Relaxed structures from a DFT study of CHOH adsorbed on N-terminated ε-TaN(10-11)

They can include metastable forms and reference structures, such as a clean host or a free molecule. Learned potentials proposed many of the starting structures, and made any amorphous part.

A slab (CH2N48OTa48), relaxed in rev-vdW-DF2 with the first 56 atoms held:
100
Lattice="10.7408 0 0 0 10.4199 0 0 0 25" pbc="T T F"
N 3.712 1.023 6
N 9.083 3.628 6
N 3.712 6.233 6
N 9.083 8.838 6
Ta 5.541 0 6.553
Ta 0.17 2.605 6.553
Ta 5.541 5.21 6.553
Ta 0.17 7.815 6.553
Ta 2.224 0 6.961
N 7.594 0.559 6.961
Ta 7.594 2.605 6.961
N 2.224 3.164 6.961
Ta 2.224 5.21 6.961
N 7.594 5.769 6.961
Ta 7.594 7.815 6.961
N 2.224 8.374 6.961
Ta 9.648 0 7.369
Ta 4.277 2.605 7.369
Ta 9.648 5.21 7.369
Ta 4.277 7.815 7.369
N 0.735 1.023 7.922
N 6.106 3.628 7.922
N 0.735 6.233 7.922
N 6.106 8.838 7.922
N 5.292 1.023 8.447
N 10.662 3.628 8.447
N 5.292 6.233 8.447
N 10.662 8.838 8.447
Ta 7.12 0 9
Ta 1.75 2.605 9
Ta 7.12 5.21 9
Ta 1.75 7.815 9
Ta 3.803 0 9.408
N 9.174 0.559 9.408
Ta 9.174 2.605 9.408
N 3.803 3.164 9.408
Ta 3.803 5.21 9.408
N 9.174 5.769 9.408
Ta 9.174 7.815 9.408
N 3.803 8.374 9.408
Ta 0.486 0 9.816
Ta 5.857 2.605 9.816
Ta 0.486 5.21 9.816
Ta 5.857 7.815 9.816
N 2.315 1.023 10.369
N 7.685 3.628 10.369
N 2.315 6.233 10.369
N 7.685 8.838 10.369
N 6.872 1.023 10.894
N 1.501 3.628 10.894
N 6.872 6.233 10.894
N 1.501 8.838 10.894
Ta 8.7 0 11.447
Ta 3.33 2.605 11.447
Ta 8.7 5.21 11.447
Ta 3.33 7.815 11.447
Ta 0.014 2.598 11.848
Ta 0.013 7.807 11.845
N 0.01 0.56 11.859
N 5.377 3.159 11.858
Ta 5.386 5.202 11.854
N 0.015 5.767 11.856
N 5.383 8.359 11.86
Ta 5.396 10.401 11.85
Ta 7.427 2.603 12.284
Ta 2.074 5.221 12.257
Ta 7.436 7.811 12.264
Ta 2.066 10.416 12.268
N 3.914 1.017 12.793
N 9.281 3.628 12.806
N 3.893 6.233 12.803
N 9.269 8.839 12.794
N 8.411 1.001 13.347
N 3.05 3.609 13.294
N 8.413 6.21 13.332
N 3.05 8.814 13.323
Ta 10.343 0.031 13.936
Ta 4.954 2.591 13.927
Ta 10.36 5.223 13.941
Ta 4.976 7.791 13.93
N 1.645 0.57 14.342
N 6.997 3.194 14.34
Ta 6.861 5.202 14.264
N 1.613 5.836 14.28
Ta 1.485 7.842 14.257
N 6.995 8.387 14.319
Ta 6.868 10.402 14.271
Ta 1.605 2.587 14.388
Ta 3.728 0.002 14.591
Ta 9.137 2.652 14.612
Ta 9.09 7.846 14.592
Ta 3.63 5.164 14.685
N 5.345 6.126 15.14
N 5.367 0.963 15.16
N 0.026 3.604 15.197
N 10.731 8.796 15.157
C 3.163 3.341 15.907
O 2.85 4.668 16.629
H 1.873 4.77 16.605
H 3.686 2.736 16.658

A slab (CH2N48OTa48), relaxed in rev-vdW-DF2 with the first 56 atoms held:
100
Lattice="10.7408 0 0 0 10.4199 0 0 0 25" pbc="T T F"
N 3.712 1.023 6
N 9.083 3.628 6
N 3.712 6.233 6
N 9.083 8.838 6
Ta 5.541 0 6.553
Ta 0.17 2.605 6.553
Ta 5.541 5.21 6.553
Ta 0.17 7.815 6.553
Ta 2.224 0 6.961
N 7.594 0.559 6.961
Ta 7.594 2.605 6.961
N 2.224 3.164 6.961
Ta 2.224 5.21 6.961
N 7.594 5.769 6.961
Ta 7.594 7.815 6.961
N 2.224 8.374 6.961
Ta 9.648 0 7.369
Ta 4.277 2.605 7.369
Ta 9.648 5.21 7.369
Ta 4.277 7.815 7.369
N 0.735 1.023 7.922
N 6.106 3.628 7.922
N 0.735 6.233 7.922
N 6.106 8.838 7.922
N 5.292 1.023 8.447
N 10.662 3.628 8.447
N 5.292 6.233 8.447
N 10.662 8.838 8.447
Ta 7.12 0 9
Ta 1.75 2.605 9
Ta 7.12 5.21 9
Ta 1.75 7.815 9
Ta 3.803 0 9.408
N 9.174 0.559 9.408
Ta 9.174 2.605 9.408
N 3.803 3.164 9.408
Ta 3.803 5.21 9.408
N 9.174 5.769 9.408
Ta 9.174 7.815 9.408
N 3.803 8.374 9.408
Ta 0.486 0 9.816
Ta 5.857 2.605 9.816
Ta 0.486 5.21 9.816
Ta 5.857 7.815 9.816
N 2.315 1.023 10.369
N 7.685 3.628 10.369
N 2.315 6.233 10.369
N 7.685 8.838 10.369
N 6.872 1.023 10.894
N 1.501 3.628 10.894
N 6.872 6.233 10.894
N 1.501 8.838 10.894
Ta 8.7 0 11.447
Ta 3.33 2.605 11.447
Ta 8.7 5.21 11.447
Ta 3.33 7.815 11.447
Ta 0.015 2.596 11.842
N 5.384 3.151 11.846
Ta 5.393 5.189 11.845
N 0.016 0.555 11.864
N 0.008 5.765 11.853
Ta 0.017 7.805 11.856
N 5.372 8.368 11.854
Ta 5.388 10.404 11.86
Ta 2.07 0.002 12.273
Ta 7.438 2.603 12.258
Ta 2.063 5.21 12.268
Ta 7.416 7.813 12.276
N 3.896 1.027 12.783
N 9.273 3.628 12.791
N 3.91 6.215 12.806
N 9.267 8.839 12.8
N 8.412 1.002 13.323
N 3.039 3.606 13.311
N 8.419 6.219 13.331
N 3.05 8.799 13.374
Ta 10.348 0.034 13.943
Ta 4.97 2.598 13.912
Ta 10.342 5.231 13.936
Ta 4.96 7.755 13.977
Ta 6.876 0.009 14.263
N 1.591 0.639 14.289
Ta 1.488 2.629 14.264
N 7.005 3.17 14.307
Ta 6.886 5.172 14.252
N 1.633 5.795 14.331
Ta 1.47 7.795 14.304
N 6.991 8.404 14.351
Ta 9.094 2.637 14.593
Ta 3.74 5.169 14.597
Ta 9.095 7.854 14.595
Ta 3.674 0.045 14.655
N 5.403 0.998 15.126
N 10.729 3.59 15.165
N 5.393 6.07 15.169
N 10.708 8.811 15.185
C 4.319 8.765 15.789
O 2.78 8.843 16.004
H 4.796 8.838 16.773
H 2.497 9.088 16.909

A slab (CH2N48OTa48), relaxed in rev-vdW-DF2 with the first 56 atoms held:
100
Lattice="10.7408 0 0 0 10.4199 0 0 0 25" pbc="T T F"
N 3.712 1.023 6
N 9.083 3.628 6
N 3.712 6.233 6
N 9.083 8.838 6
Ta 5.541 0 6.553
Ta 0.17 2.605 6.553
Ta 5.541 5.21 6.553
Ta 0.17 7.815 6.553
Ta 2.224 0 6.961
N 7.594 0.559 6.961
Ta 7.594 2.605 6.961
N 2.224 3.164 6.961
Ta 2.224 5.21 6.961
N 7.594 5.769 6.961
Ta 7.594 7.815 6.961
N 2.224 8.374 6.961
Ta 9.648 0 7.369
Ta 4.277 2.605 7.369
Ta 9.648 5.21 7.369
Ta 4.277 7.815 7.369
N 0.735 1.023 7.922
N 6.106 3.628 7.922
N 0.735 6.233 7.922
N 6.106 8.838 7.922
N 5.292 1.023 8.447
N 10.662 3.628 8.447
N 5.292 6.233 8.447
N 10.662 8.838 8.447
Ta 7.12 0 9
Ta 1.75 2.605 9
Ta 7.12 5.21 9
Ta 1.75 7.815 9
Ta 3.803 0 9.408
N 9.174 0.559 9.408
Ta 9.174 2.605 9.408
N 3.803 3.164 9.408
Ta 3.803 5.21 9.408
N 9.174 5.769 9.408
Ta 9.174 7.815 9.408
N 3.803 8.374 9.408
Ta 0.486 0 9.816
Ta 5.857 2.605 9.816
Ta 0.486 5.21 9.816
Ta 5.857 7.815 9.816
N 2.315 1.023 10.369
N 7.685 3.628 10.369
N 2.315 6.233 10.369
N 7.685 8.838 10.369
N 6.872 1.023 10.894
N 1.501 3.628 10.894
N 6.872 6.233 10.894
N 1.501 8.838 10.894
Ta 8.7 0 11.447
Ta 3.33 2.605 11.447
Ta 8.7 5.21 11.447
Ta 3.33 7.815 11.447
N 0.01 0.554 11.847
Ta 5.384 5.204 11.841
Ta 0.029 7.786 11.847
Ta 5.382 10.416 11.85
Ta 0.01 2.596 11.858
N 5.386 3.164 11.856
N 0.011 5.746 11.86
N 5.383 8.38 11.861
Ta 7.438 2.605 12.268
Ta 2.064 5.205 12.262
Ta 7.438 7.82 12.273
Ta 2.061 10.417 12.276
N 3.902 1.025 12.801
N 9.244 3.636 12.791
N 3.902 6.236 12.793
N 9.293 8.818 12.792
N 3.044 3.613 13.32
N 8.416 6.213 13.318
N 3.049 8.815 13.343
N 8.457 0.974 13.359
Ta 4.972 2.631 13.94
Ta 10.325 5.171 13.936
Ta 4.979 7.849 13.943
Ta 10.379 10.353 13.895
Ta 1.499 2.615 14.252
N 6.948 3.246 14.255
Ta 6.862 5.233 14.257
N 1.622 5.754 14.32
Ta 1.52 7.762 14.258
N 7.026 8.425 14.346
Ta 6.907 0.025 14.4
N 1.626 0.596 14.353
Ta 3.741 0.048 14.609
Ta 3.725 5.249 14.594
Ta 9.11 7.794 14.595
Ta 8.995 2.573 14.667
N 5.332 1.022 15.205
N 10.731 3.516 15.161
N 5.365 6.194 15.162
N 0.027 8.717 15.152
O 9.634 0.813 15.856
C 8.093 1.118 16.024
H 10.189 1.048 16.63
H 7.877 1.112 17.099

A slab (CH2N48OTa48), relaxed in rev-vdW-DF2 with the first 56 atoms held:
100
Lattice="10.7408 0 0 0 10.4199 0 0 0 25" pbc="T T F"
N 3.712 1.023 6
N 9.083 3.628 6
N 3.712 6.233 6
N 9.083 8.838 6
Ta 5.541 0 6.553
Ta 0.17 2.605 6.553
Ta 5.541 5.21 6.553
Ta 0.17 7.815 6.553
Ta 2.224 0 6.961
N 7.594 0.559 6.961
Ta 7.594 2.605 6.961
N 2.224 3.164 6.961
Ta 2.224 5.21 6.961
N 7.594 5.769 6.961
Ta 7.594 7.815 6.961
N 2.224 8.374 6.961
Ta 9.648 0 7.369
Ta 4.277 2.605 7.369
Ta 9.648 5.21 7.369
Ta 4.277 7.815 7.369
N 0.735 1.023 7.922
N 6.106 3.628 7.922
N 0.735 6.233 7.922
N 6.106 8.838 7.922
N 5.292 1.023 8.447
N 10.662 3.628 8.447
N 5.292 6.233 8.447
N 10.662 8.838 8.447
Ta 7.12 0 9
Ta 1.75 2.605 9
Ta 7.12 5.21 9
Ta 1.75 7.815 9
Ta 3.803 0 9.408
N 9.174 0.559 9.408
Ta 9.174 2.605 9.408
N 3.803 3.164 9.408
Ta 3.803 5.21 9.408
N 9.174 5.769 9.408
Ta 9.174 7.815 9.408
N 3.803 8.374 9.408
Ta 0.486 0 9.816
Ta 5.857 2.605 9.816
Ta 0.486 5.21 9.816
Ta 5.857 7.815 9.816
N 2.315 1.023 10.369
N 7.685 3.628 10.369
N 2.315 6.233 10.369
N 7.685 8.838 10.369
N 6.872 1.023 10.894
N 1.501 3.628 10.894
N 6.872 6.233 10.894
N 1.501 8.838 10.894
Ta 8.7 0 11.447
Ta 3.33 2.605 11.447
Ta 8.7 5.21 11.447
Ta 3.33 7.815 11.447
Ta 5.384 5.203 11.846
Ta 5.387 10.416 11.846
N 0.011 0.544 11.857
Ta 0.025 2.588 11.855
N 5.383 3.166 11.859
N 0.007 5.763 11.864
Ta 0.011 7.806 11.863
N 5.384 8.372 11.856
Ta 7.438 2.603 12.272
Ta 2.06 5.205 12.272
Ta 7.457 7.832 12.259
Ta 2.068 10.412 12.259
N 3.899 1.026 12.793
N 9.288 3.623 12.819
N 3.91 6.231 12.801
N 9.257 8.837 12.821
N 8.425 0.998 13.343
N 3.045 3.606 13.337
N 8.425 6.25 13.262
N 3.047 8.812 13.335
Ta 4.976 2.65 13.929
Ta 4.99 7.827 13.94
Ta 10.36 10.395 13.916
Ta 10.311 5.194 13.97
Ta 6.828 0.025 14.246
N 1.634 0.562 14.31
Ta 1.504 2.575 14.254
N 7.023 3.193 14.34
N 1.61 5.789 14.324
Ta 1.481 7.81 14.254
N 6.983 8.442 14.272
Ta 6.98 5.231 14.373
Ta 3.725 0.03 14.586
Ta 9.09 2.597 14.614
Ta 3.754 5.248 14.607
Ta 8.937 7.764 14.842
N 0.021 3.518 15.149
N 10.727 8.743 15.124
N 5.353 0.996 15.158
N 5.386 6.197 15.162
C 8.793 5.63 15.544
H 8.907 5.358 16.608
O 8.475 8.181 16.691
H 9.192 8.515 17.255

A slab (CH2N48OTa48), relaxed in rev-vdW-DF2 with the first 56 atoms held:
100
Lattice="10.7408 0 0 0 10.4199 0 0 0 25" pbc="T T F"
N 3.712 1.023 6
N 9.083 3.628 6
N 3.712 6.233 6
N 9.083 8.838 6
Ta 5.541 0 6.553
Ta 0.17 2.605 6.553
Ta 5.541 5.21 6.553
Ta 0.17 7.815 6.553
Ta 2.224 0 6.961
N 7.594 0.559 6.961
Ta 7.594 2.605 6.961
N 2.224 3.164 6.961
Ta 2.224 5.21 6.961
N 7.594 5.769 6.961
Ta 7.594 7.815 6.961
N 2.224 8.374 6.961
Ta 9.648 0 7.369
Ta 4.277 2.605 7.369
Ta 9.648 5.21 7.369
Ta 4.277 7.815 7.369
N 0.735 1.023 7.922
N 6.106 3.628 7.922
N 0.735 6.233 7.922
N 6.106 8.838 7.922
N 5.292 1.023 8.447
N 10.662 3.628 8.447
N 5.292 6.233 8.447
N 10.662 8.838 8.447
Ta 7.12 0 9
Ta 1.75 2.605 9
Ta 7.12 5.21 9
Ta 1.75 7.815 9
Ta 3.803 0 9.408
N 9.174 0.559 9.408
Ta 9.174 2.605 9.408
N 3.803 3.164 9.408
Ta 3.803 5.21 9.408
N 9.174 5.769 9.408
Ta 9.174 7.815 9.408
N 3.803 8.374 9.408
Ta 0.486 0 9.816
Ta 5.857 2.605 9.816
Ta 0.486 5.21 9.816
Ta 5.857 7.815 9.816
N 2.315 1.023 10.369
N 7.685 3.628 10.369
N 2.315 6.233 10.369
N 7.685 8.838 10.369
N 6.872 1.023 10.894
N 1.501 3.628 10.894
N 6.872 6.233 10.894
N 1.501 8.838 10.894
Ta 8.7 0 11.447
Ta 3.33 2.605 11.447
Ta 8.7 5.21 11.447
Ta 3.33 7.815 11.447
Ta 5.39 5.198 11.845
N 0 0.556 11.856
Ta 0.016 2.595 11.86
N 5.391 3.156 11.863
N 0.015 5.762 11.851
Ta 0.021 7.803 11.854
N 5.376 8.37 11.852
Ta 5.381 10.414 11.85
Ta 7.45 2.606 12.281
Ta 2.07 5.211 12.26
Ta 7.435 7.818 12.268
Ta 2.051 10.413 12.273
N 3.894 1.023 12.796
N 9.264 3.65 12.767
N 3.906 6.231 12.789
N 9.278 8.842 12.8
N 3.051 3.613 13.323
N 8.411 6.2 13.309
N 3.042 8.806 13.348
N 8.407 0.971 13.411
Ta 4.987 2.632 13.936
Ta 10.352 5.202 13.914
Ta 4.979 7.84 13.933
Ta 10.356 10.414 13.931
N 1.623 0.583 14.333
Ta 1.519 2.606 14.254
N 7.005 3.229 14.315
Ta 6.855 5.227 14.274
N 1.639 5.801 14.311
Ta 1.483 7.803 14.272
N 7.022 8.385 14.345
Ta 6.812 10.389 14.32
Ta 3.719 0.039 14.596
Ta 3.726 5.244 14.592
Ta 9.124 7.757 14.574
Ta 9.073 2.601 14.666
N 0.035 3.564 15.13
N 5.339 0.997 15.178
N 5.359 6.2 15.164
N 10.704 8.768 15.187
C 9.358 1.021 16.018
O 8.282 0.035 16.155
H 8.634 9.613 16.537
H 10.063 0.895 16.851
